Relaxed surfaces of Mo4GaSi7 (Pm)

Miller indices refer to the conventional cell with roughly a = 6.1 Å, b = 3.3 Å, c = 8.4 Å, beta = 90.2°. A slab's termination, or an adsorbate's site, needn't be the most stable one. Unless it was free, the lattice is the bulk crystal's, which may come from another functional.

A (10-2) slab with NH3 added as an adsorbate (Ga6H3Mo24NSi42), relaxed in r2SCAN with the first 37 atoms held:
76
Lattice="6.6495 0 0 0 14.8434 0 0 0 24.9955" pbc="T T F"
Si 0 14.359 5.67
Si 1.635 0.826 6.77
Si 5.014 0.826 6.77
Ga 0 8.423 7.113
Ga 3.325 8.413 7.112
Si 0 12.262 7.061
Si 0 5.322 7.212
Si 3.325 5.341 7.208
Si 3.325 12.22 7.191
Mo 0 2.723 7.649
Mo 3.325 2.699 7.619
Mo 1.668 10.36 7.659
Mo 4.982 10.36 7.659
Mo 3.325 14.534 8.343
Mo 1.658 6.903 8.415
Mo 4.992 6.903 8.415
Mo 0 14.516 8.417
Si 1.668 4.39 8.681
Si 4.982 4.39 8.681
Si 1.643 12.643 9.042
Si 5.006 12.643 9.042
Si 1.654 1.508 9.216
Si 4.996 1.508 9.216
Si 0 10.711 9.512
Si 3.325 10.711 9.512
Si 1.662 8.987 9.912
Si 4.987 8.987 9.912
Ga 0 3.365 10.358
Ga 3.325 3.365 10.358
Si 0 7.113 10.403
Si 3.325 7.113 10.403
Si 0 0.41 10.735
Si 3.325 0.41 10.735
Mo 1.662 5.293 11.143
Mo 4.987 5.293 11.143
Mo 0 12.676 11.062
Mo 3.325 12.676 11.062
Mo 0 9.466 11.773
Mo 3.325 9.466 11.769
Mo 1.663 1.948 11.889
Mo 4.986 1.948 11.889
Si 1.637 14.271 12.205
Si 5.012 14.271 12.205
Si 1.661 7.598 12.489
Si 4.988 7.598 12.489
Si 1.656 11.333 12.599
Si 4.994 11.333 12.599
Si 0 5.71 12.974
Si 3.325 5.702 12.969
Si 1.659 3.964 13.362
Si 4.99 3.964 13.362
Ga 3.325 13.16 13.655
Si 0 2.02 13.907
Si 3.325 2.025 13.866
Ga 0 13.229 13.887
Si 3.325 10.231 14.207
Si 0 10.262 14.203
Mo 0 7.721 14.507
Mo 3.325 7.708 14.498
Mo 1.7 0.251 14.621
Mo 4.95 0.251 14.621
Mo 0 4.437 15.229
Mo 3.325 4.43 15.231
Mo 1.733 11.789 15.275
Mo 4.916 11.789 15.275
Si 1.664 6.28 15.575
Si 4.986 6.28 15.575
Si 1.662 2.518 15.744
Si 4.987 2.518 15.744
Si 1.669 9.282 15.702
Si 4.981 9.282 15.702
Si 3.325 13.756 16.014
N 0 12.15 17.137
H 0.803 12.746 17.363
H 5.846 12.746 17.363
H 0 11.35 17.758
